Relaxed structures: F-43m CdTe(110) on Pm-3m Na3OCl(100)

2 cells of CdTe(110) on 3 of Na3OCl(100), with [1-10] along [010]; the film is strained by +1.9% and −4.0% in the plane and +0.5% along its normal. The learned potential PET-MAD placed the film on the substrate, for up to three pairs of terminations. DFT then relaxed up to 6 Å on each side of the interface, with the rest of the substrate held and the rest of the film rigid, and the same atoms of each slab alone.

The interface (20 Cd, 15 Cl, 45 Na, 15 O and 20 Te atoms), relaxed in r2SCAN+rVV10:
115
Lattice="4.4327 0 0 0 13.2981 0 0 0 57.6" pbc="T T F"
Na 2.217 2.217 7.165
Na 2.217 6.65 7.165
Na 2.217 11.083 7.165
Cl 4.425 0.002 7.271
Cl 4.425 4.435 7.271
Cl 4.425 8.867 7.271
O 2.216 2.218 9.342
O 2.216 6.651 9.342
O 2.216 11.084 9.342
Na 2.204 0.002 9.363
Na 4.432 2.222 9.357
Na 2.204 4.434 9.363
Na 4.432 6.655 9.357
Na 2.204 8.867 9.363
Na 4.432 11.087 9.357
Cl 4.429 0.008 11.567
Na 2.211 2.21 11.562
Cl 4.429 4.44 11.567
Na 2.211 6.643 11.562
Cl 4.429 8.873 11.567
Na 2.211 11.076 11.562
Na 2.216 0 13.775
Na 0 2.216 13.775
O 2.216 2.216 13.775
Na 2.216 4.433 13.775
Na 0 6.649 13.775
O 2.216 6.649 13.775
Na 2.216 8.865 13.775
Na 0 11.082 13.775
O 2.216 11.082 13.775
Cl 0 0 15.992
Na 2.216 2.216 15.992
Cl 0 4.433 15.992
Na 2.216 6.649 15.992
Cl 0 8.865 15.992
Na 2.216 11.082 15.992
Na 2.216 0 18.208
Na 0 2.216 18.208
O 2.216 2.216 18.208
Na 2.216 4.433 18.208
Na 0 6.649 18.208
O 2.216 6.649 18.208
Na 2.216 8.865 18.208
Na 0 11.082 18.208
O 2.216 11.082 18.208
Cl 0 0 20.424
Na 2.216 2.216 20.424
Cl 0 4.433 20.424
Na 2.216 6.649 20.424
Cl 0 8.865 20.424
Na 2.216 11.082 20.424
Na 2.216 0 22.641
Na 0 2.216 22.641
O 2.216 2.216 22.641
Na 2.216 4.433 22.641
Na 0 6.649 22.641
O 2.216 6.649 22.641
Na 2.216 8.865 22.641
Na 0 11.082 22.641
O 2.216 11.082 22.641
Cl 0.001 8.755 24.574
Na 2.218 10.533 24.74
Cl 0.003 0.326 24.874
Na 2.22 2.244 24.929
Na 2.219 6.894 24.945
Cl 4.431 4.559 25.153
O 2.222 11.053 26.744
Na 0.005 11.169 26.705
Na 2.221 13.187 26.709
Na 0.003 7.239 27.011
O 2.22 2.142 27.333
Na 0.004 2.298 27.347
Na 2.22 4.523 27.254
O 2.219 7.266 27.319
Na 2.222 9.509 28.161
Cd 2.222 1.167 29.315
Te 0.004 5.093 29.394
Te 0.006 12.67 29.379
Cd 2.22 6.832 29.459
Te 2.223 8.949 31.492
Cd 0.007 10.85 31.559
Te 2.227 2.36 31.825
Cd 0.011 3.969 31.901
Cd 2.222 0.757 34.03
Te 0.006 5.685 34.029
Cd 2.222 7.406 34.03
Te 0.006 12.334 34.029
Te 2.222 2.36 36.35
Te 2.222 9.01 36.35
Cd 0.005 4.082 36.35
Cd 0.005 10.731 36.35
Cd 2.222 0.757 38.67
Te 0.006 5.685 38.67
Cd 2.222 7.406 38.67
Te 0.006 12.334 38.67
Te 2.222 2.36 40.99
Cd 0.005 4.082 40.991
Te 2.222 9.01 40.99
Cd 0.005 10.731 40.991
Cd 2.222 0.757 43.311
Te 0.006 5.685 43.311
Cd 2.222 7.406 43.311
Te 0.006 12.334 43.311
Te 2.222 2.36 45.631
Cd 0.005 4.082 45.631
Te 2.222 9.01 45.631
Cd 0.005 10.731 45.631
Te 0.006 5.744 47.896
Te 0.006 12.393 47.896
Cd 2.223 0.84 48.044
Cd 2.223 7.489 48.044
Cd 0.007 3.609 49.64
Cd 0.007 10.258 49.64
Te 2.223 2.205 50.483
Te 2.223 8.854 50.483

The strained slab of F-43m CdTe(110) alone (20 Cd and 20 Te atoms), relaxed in r2SCAN+rVV10:
40
Lattice="4.4327 0 0 0 13.2981 0 0 0 34.56" pbc="T T F"
Te 0.007 5.536 6.628
Te 0.007 12.186 6.628
Cd 2.224 0.292 7.471
Cd 2.223 6.94 7.471
Cd 0.007 4.171 9.067
Cd 0.007 10.82 9.067
Te 2.222 2.426 9.216
Te 2.222 9.075 9.215
Cd 2.222 0.764 11.479
Te 0.006 5.692 11.479
Cd 2.222 7.413 11.479
Te 0.006 12.341 11.479
Te 2.222 2.367 13.799
Cd 0.005 4.089 13.8
Te 2.222 9.017 13.799
Cd 0.005 10.738 13.8
Cd 2.222 0.764 16.12
Te 0.006 5.692 16.119
Cd 2.222 7.413 16.12
Te 0.006 12.341 16.119
Te 2.222 2.367 18.44
Cd 0.005 4.089 18.44
Te 2.222 9.017 18.44
Cd 0.005 10.738 18.44
Cd 2.222 0.764 20.761
Te 0.006 5.692 20.76
Cd 2.222 7.413 20.761
Te 0.006 12.341 20.76
Te 2.222 2.367 23.08
Cd 0.005 4.089 23.081
Te 2.222 9.017 23.08
Cd 0.005 10.738 23.081
Te 0.006 5.751 25.345
Te 0.006 12.4 25.345
Cd 2.223 0.847 25.493
Cd 2.223 7.496 25.493
Cd 0.007 3.616 27.09
Cd 0.007 10.265 27.09
Te 2.224 2.212 27.932
Te 2.224 8.861 27.932

The interface (20 Cd, 15 Cl, 45 Na, 15 O and 20 Te atoms), relaxed in r2SCAN+rVV10:
115
Lattice="4.4327 0 0 0 13.2981 0 0 0 57.6" pbc="T T F"
Na 2.219 0 6.891
Na 0.001 2.216 6.893
O 2.213 2.216 6.929
Na 2.219 4.433 6.891
Na 0.001 6.649 6.893
O 2.213 6.649 6.929
Na 2.219 8.866 6.891
Na 0.001 11.082 6.893
O 2.213 11.081 6.929
Cl 4.425 0.006 9.091
Na 2.211 2.211 9.141
Cl 4.425 4.439 9.091
Na 2.211 6.644 9.141
Cl 4.425 8.871 9.091
Na 2.211 11.077 9.141
Na 2.216 0 11.359
Na 0 2.216 11.359
O 2.216 2.216 11.359
Na 2.216 4.433 11.359
Na 0 6.649 11.359
O 2.216 6.649 11.359
Na 2.216 8.865 11.359
Na 0 11.082 11.359
O 2.216 11.082 11.359
Cl 0 0 13.576
Na 2.216 2.216 13.576
Cl 0 4.433 13.576
Na 2.216 6.649 13.576
Cl 0 8.865 13.576
Na 2.216 11.082 13.576
Na 2.216 0 15.792
Na 0 2.216 15.792
O 2.216 2.216 15.792
Na 2.216 4.433 15.792
Na 0 6.649 15.792
O 2.216 6.649 15.792
Na 2.216 8.865 15.792
Na 0 11.082 15.792
O 2.216 11.082 15.792
Cl 0 0 18.008
Na 2.216 2.216 18.008
Cl 0 4.433 18.008
Na 2.216 6.649 18.008
Cl 0 8.865 18.008
Na 2.216 11.082 18.008
Na 2.216 0 20.225
Na 0 2.216 20.225
O 2.216 2.216 20.225
Na 2.216 4.433 20.225
Na 0 6.649 20.225
O 2.216 6.649 20.225
Na 2.216 8.865 20.225
Na 0 11.082 20.225
O 2.216 11.082 20.225
Cl 4.431 0.003 22.383
Na 2.216 2.121 22.389
Cl 4.432 8.81 22.434
Cl 4.431 4.537 22.462
Na 2.216 6.863 22.485
Na 2.215 10.892 22.482
Na 2.214 4.418 24.35
Na 2.214 -0.001 24.487
O 2.215 2.238 24.553
Na 4.431 2.221 24.605
Na 4.432 6.603 24.619
O 2.214 11.055 24.718
Na 4.43 11.151 24.706
O 2.216 6.649 24.808
Na 2.215 8.88 25.222
Cl 4.43 0.126 26.45
Na 2.214 2.139 26.749
Cl 0 4.159 26.818
Na 2.217 5.85 26.896
Na 2.213 11.543 26.937
Cl 4.428 9.721 27.32
Te 2.214 0.462 29.575
Te 2.211 7.167 29.608
Cd 4.427 8.81 29.782
Cd 4.431 1.902 30.305
Cd 2.212 5.752 31.96
Te 4.429 10.59 31.976
Cd 2.212 12.313 32.004
Te 4.428 4.009 32.061
Te 2.211 0.635 34.323
Cd 4.426 2.356 34.323
Te 2.211 7.284 34.323
Cd 4.426 9.005 34.323
Te 4.427 3.959 36.643
Cd 2.21 5.681 36.644
Te 4.427 10.608 36.643
Cd 2.21 12.33 36.644
Te 2.211 0.635 38.964
Cd 4.426 2.356 38.964
Te 2.211 7.284 38.964
Cd 4.426 9.005 38.964
Te 4.427 3.959 41.284
Cd 2.21 5.681 41.284
Te 4.427 10.608 41.284
Cd 2.21 12.33 41.284
Te 2.211 0.635 43.604
Cd 4.426 2.356 43.605
Te 2.211 7.284 43.604
Cd 4.426 9.005 43.605
Te 4.427 3.959 45.925
Cd 2.21 5.681 45.925
Te 4.427 10.608 45.925
Cd 2.21 12.33 45.925
Te 2.21 0.693 48.189
Te 2.21 7.343 48.189
Cd 4.428 2.439 48.337
Cd 4.428 9.088 48.337
Cd 2.212 5.208 49.934
Cd 2.212 11.857 49.934
Te 4.428 3.804 50.777
Te 4.428 10.453 50.777
